Relaxed surfaces of YZr4N6 (Cmcm)

Miller indices refer to the conventional cell with roughly a = 3.2 Å, b = 10.8 Å, c = 16.5 Å. A slab's termination, or an adsorbate's site, needn't be the most stable one. Unless it was free, the lattice is the bulk crystal's, which may come from another functional.

A (001) slab with N3Zr2 beyond the crystal's formula (N15Y2Zr10), relaxed in r2SCAN:
27
Lattice="3.2028 0 0 1.6014 5.357 0 0 0 34.3459" pbc="T T F"
N 1.601 2.602 7.89
Zr 3.203 3.77 8.349
N 1.601 5.304 9.091
Zr 1.601 1.353 9.602
N 3.203 2.892 10.309
Zr 1.601 4.279 11.251
N 1.601 0.356 11.613
Y 3.203 1.611 13.058
N 1.601 3.278 13.082
N 1.601 0.361 14.566
Zr 1.601 4.213 14.896
N 3.203 2.903 15.83
Zr 1.601 1.393 16.383
N 0 0 17.173
Zr 3.203 3.964 17.963
N 1.601 2.454 18.516
Zr 3.203 1.144 19.45
N 3.203 4.996 19.78
N 3.203 2.079 21.264
Y 1.601 3.746 21.288
N 3.203 5.001 22.733
Zr 3.203 1.078 23.094
N 1.601 2.465 24.037
Zr 3.203 4.004 24.743
N 3.203 0.053 25.254
Zr 1.601 1.587 25.997
N 3.203 2.755 26.456

A (001) slab with N8Zr6 beyond the crystal's formula (N32Y4Zr22), relaxed in r2SCAN:
58
Lattice="3.2028 0 0 0 10.714 0 0 0 36.8847" pbc="T T F"
N 0 5.523 7.715
Zr 1.601 4.373 8.217
N 0 2.805 8.939
N 1.601 8.181 9.126
Zr 0 6.936 9.288
Zr 1.601 1.445 9.687
N 1.601 5.253 10.182
N 0 0.106 10.341
Zr 1.601 9.268 10.9
Zr 0 3.961 11.08
N 1.601 2.422 11.545
N 0 7.793 11.611
Zr 0 1.039 12.548
Zr 1.601 6.536 12.485
N 0 4.972 12.855
N 1.601 10.326 12.909
N 0 2.091 14.347
N 1.601 7.401 14.341
Y 0 9.091 14.333
Y 1.601 3.769 14.371
N 0 4.984 15.835
N 1.601 10.344 15.835
Zr 0 1.143 16.165
Zr 1.601 6.501 16.18
N 1.601 2.456 17.093
N 0 7.809 17.096
Zr 1.601 9.319 17.648
Zr 0 3.956 17.653
N 0 0 18.442
N 1.601 5.357 18.442
Zr 1.601 1.395 19.237
Zr 0 6.758 19.231
N 0 2.905 19.788
N 1.601 8.258 19.791
Zr 1.601 4.213 20.705
Zr 0 9.571 20.72
N 0 5.73 21.05
N 1.601 0.37 21.05
N 1.601 3.313 22.543
Y 1.601 6.945 22.513
N 0 8.623 22.538
Y 0 1.623 22.552
N 1.601 0.388 23.976
N 0 5.742 24.03
Zr 0 9.675 24.337
Zr 1.601 4.178 24.399
N 0 2.921 25.274
N 1.601 8.292 25.34
Zr 0 6.753 25.804
Zr 1.601 1.446 25.984
N 0 10.608 26.544
N 1.601 5.461 26.703
Zr 1.601 9.268 27.198
Zr 0 3.778 27.597
N 1.601 2.533 27.759
N 0 7.909 27.945
Zr 1.601 6.341 28.668
N 0 5.191 29.169

A (001) slab with N5Zr4 beyond the crystal's formula (N17Y2Zr12), relaxed in r2SCAN:
31
Lattice="3.2028 0 0 1.6014 5.357 0 0 0 36.8847" pbc="T T F"
N 3.203 5.095 7.751
Zr 3.203 0.922 8.237
N 1.601 2.411 8.974
Zr 3.203 3.885 9.429
N 1.601 5.345 10.211
Zr 1.601 1.43 11.078
N 3.203 2.915 11.621
Zr 1.601 4.216 12.517
N 1.601 0.365 12.882
N 1.601 3.285 14.349
Y 3.203 1.598 14.361
N 1.601 0.376 15.832
Zr 1.601 4.213 16.179
N 3.203 2.904 17.096
Zr 1.601 1.401 17.649
N 0 0 18.442
Zr 3.203 3.956 19.235
N 1.601 2.453 19.788
Zr 3.203 1.144 20.706
N 3.203 4.981 21.053
N 3.203 2.072 22.536
Y 1.601 3.759 22.524
N 3.203 4.992 24.003
Zr 3.203 1.141 24.368
N 1.601 2.442 25.264
Zr 3.203 3.927 25.806
N 3.203 0.012 26.674
Zr 1.601 1.472 27.456
N 3.203 2.946 27.911
Zr 1.601 4.435 28.648
N 1.601 0.262 29.134

A (001) slab with NY beyond the crystal's formula (N13Y3Zr8), relaxed in r2SCAN:
24
Lattice="3.2028 0 0 1.6014 5.357 0 0 0 31.6619" pbc="T T F"
N 3.203 2.119 7.725
Y 1.601 3.558 7.966
N 3.203 4.959 9.113
Zr 3.203 1.134 9.434
N 1.601 2.494 10.342
Zr 3.203 3.978 10.978
N 3.203 0.012 11.764
Zr 1.601 1.415 12.529
N 3.203 2.929 13.071
Zr 1.601 4.237 14.003
N 1.601 0.403 14.349
Y 3.203 1.615 15.831
N 1.601 3.303 15.831
N 1.601 0.403 17.313
Zr 1.601 4.237 17.659
N 3.203 2.929 18.591
Zr 1.601 1.415 19.133
N 3.203 0.012 19.898
Zr 3.203 3.978 20.684
N 1.601 2.494 21.32
Zr 3.203 1.134 22.228
N 3.203 4.959 22.549
Y 1.601 3.558 23.696
N 3.203 2.119 23.937
